Relaxed point defects in CuScO2 (P63/mmc)

Each is one defect in a periodic cell, named by the atoms that it adds and removes. Nearby atoms may have rearranged, and its site needn't be the most stable one. Unless it was free, the lattice is the bulk crystal's, which may come from another functional.

O in place of one Sc atom (Cu18O37Sc17, charge -5), loosely relaxed in r2SCAN:
72
Lattice="9.6481 0 0 4.824 8.3555 0 0 0 11.3508" pbc="T T T"
Sc 2.983 0.059 0.415
Sc 1.538 2.604 0.375
O 6.369 1.887 0.897
O 4.809 4.598 0.884
O 7.958 4.606 0.866
O 3.54 2.089 1.039
O 11.194 4.648 1.049
O 9.354 2.234 1.148
O 6.58 6.974 1.138
O 12.591 7.291 1.094
O 9.595 7.395 1.057
O 1.755 0.976 2.091
Cu 6.272 1.926 2.712
Cu 4.828 4.496 2.699
Cu 7.99 4.629 2.687
Cu 9.673 1.843 2.886
Cu 3.361 1.963 2.877
Cu 11.215 4.672 2.855
Cu 6.437 7.396 2.89
Cu 9.65 7.369 2.863
Cu 12.75 7.351 2.861
O 4.787 4.635 4.549
O 8.098 4.656 4.536
O 6.419 1.8 4.556
O 3.183 1.822 4.728
O 9.739 1.793 4.73
O 11.252 4.599 4.684
O 9.624 7.427 4.692
O 12.894 7.432 4.682
O 6.44 7.512 4.732
Sc 6.443 5.574 5.447
Sc 4.829 2.773 5.529
Sc 8.063 2.764 5.45
Sc 3.229 5.553 5.618
Sc 11.261 8.353 5.634
Sc 9.639 5.551 5.657
Sc 3.211 0.005 5.769
Sc 1.619 2.756 5.764
Sc 4.846 8.352 5.761
O 6.464 3.715 6.496
O 8.017 0.966 6.599
O 9.601 3.702 6.641
O 4.858 6.432 6.588
O 8.019 6.444 6.645
O 11.263 6.485 6.636
O 4.865 0.947 6.666
O 3.264 3.721 6.652
O 1.619 0.921 6.83
Cu 6.466 3.715 8.321
Cu 7.865 0.959 8.404
Cu 4.749 6.326 8.391
Cu 4.754 0.833 8.498
Cu 3.097 3.716 8.48
Cu 9.676 3.711 8.473
Cu 8.048 6.535 8.478
Cu 11.201 6.469 8.465
Cu 1.757 1.011 8.677
O 6.433 3.717 10.117
O 7.763 0.96 10.163
O 4.697 6.27 10.15
O 4.726 0.833 10.303
O 3.073 3.711 10.286
O 9.673 3.702 10.274
O 8.032 6.546 10.276
O 11.179 6.472 10.271
O 1.764 1.034 10.465
Sc 4.785 2.782 11.044
Sc 8.026 2.715 11.185
Sc 6.354 5.606 11.155
Sc 9.574 5.546 11.325
Sc 12.842 5.597 11.334
Sc 11.242 8.346 11.333

O in place of one Sc atom (Cu18O37Sc17, charge -4, atomic moments summing to 1 μB), loosely relaxed in r2SCAN:
72
Lattice="9.6481 0 0 4.824 8.3555 0 0 0 11.3508" pbc="T T T"
Sc 12.85 5.617 0.016
O 9.597 7.386 0.927
O 6.347 1.849 1.011
O 3.176 1.897 0.961
O 4.792 4.586 0.994
O 7.979 4.631 0.967
O 11.194 4.613 0.974
O 6.51 7.272 0.974
O 9.611 2.068 1.082
O 12.616 7.313 1.084
Cu 6.369 1.893 2.815
Cu 3.214 2.037 2.792
Cu 4.824 4.585 2.8
Cu 7.986 4.637 2.787
Cu 11.186 4.628 2.794
Cu 6.416 7.252 2.772
Cu 9.663 7.303 2.773
Cu 9.605 2.018 2.859
Cu 12.69 7.348 2.859
O 3.121 0.127 3.137
O 6.377 1.865 4.646
O 4.813 4.632 4.637
O 11.208 4.637 4.635
O 8.003 4.657 4.622
O 6.213 7.321 4.624
O 9.792 7.352 4.635
O 9.638 1.861 4.671
O 3.204 2.127 4.654
O 12.83 7.467 4.669
Sc 3.179 0.03 5.186
Sc 8.012 2.796 5.581
Sc 12.834 5.586 5.567
Sc 6.393 0.005 5.712
Sc 9.622 0 5.694
Sc 4.792 2.807 5.739
Sc 11.237 2.812 5.717
Sc 6.399 5.593 5.685
Sc 9.618 5.601 5.661
O 1.658 0.9 6.542
O 4.728 0.909 6.598
O 8.01 6.588 6.558
O 8.017 0.97 6.656
O 6.442 3.722 6.659
O 9.588 3.732 6.654
O 3.185 3.795 6.702
O 4.756 6.49 6.662
O 11.259 6.481 6.67
Cu 1.773 0.959 8.375
Cu 8.017 6.576 8.394
Cu 4.71 0.88 8.451
Cu 7.889 1.01 8.47
Cu 6.418 3.674 8.475
Cu 9.55 3.73 8.471
Cu 3.177 3.78 8.517
Cu 4.71 6.339 8.464
Cu 11.234 6.483 8.481
O 1.773 1.03 10.158
O 7.807 1.022 10.24
O 4.739 6.242 10.225
O 8.01 6.481 10.213
O 4.773 0.9 10.274
O 3.155 3.724 10.314
O 6.396 3.675 10.282
O 9.578 3.705 10.27
O 11.21 6.467 10.281
Sc 4.765 2.759 11.242
Sc 8.026 2.693 11.347
Sc 11.165 2.697 11.282
Sc 6.344 5.605 11.252
Sc 9.594 5.554 11.335
Sc 7.899 8.342 11.332
Sc 11.27 8.333 11.315
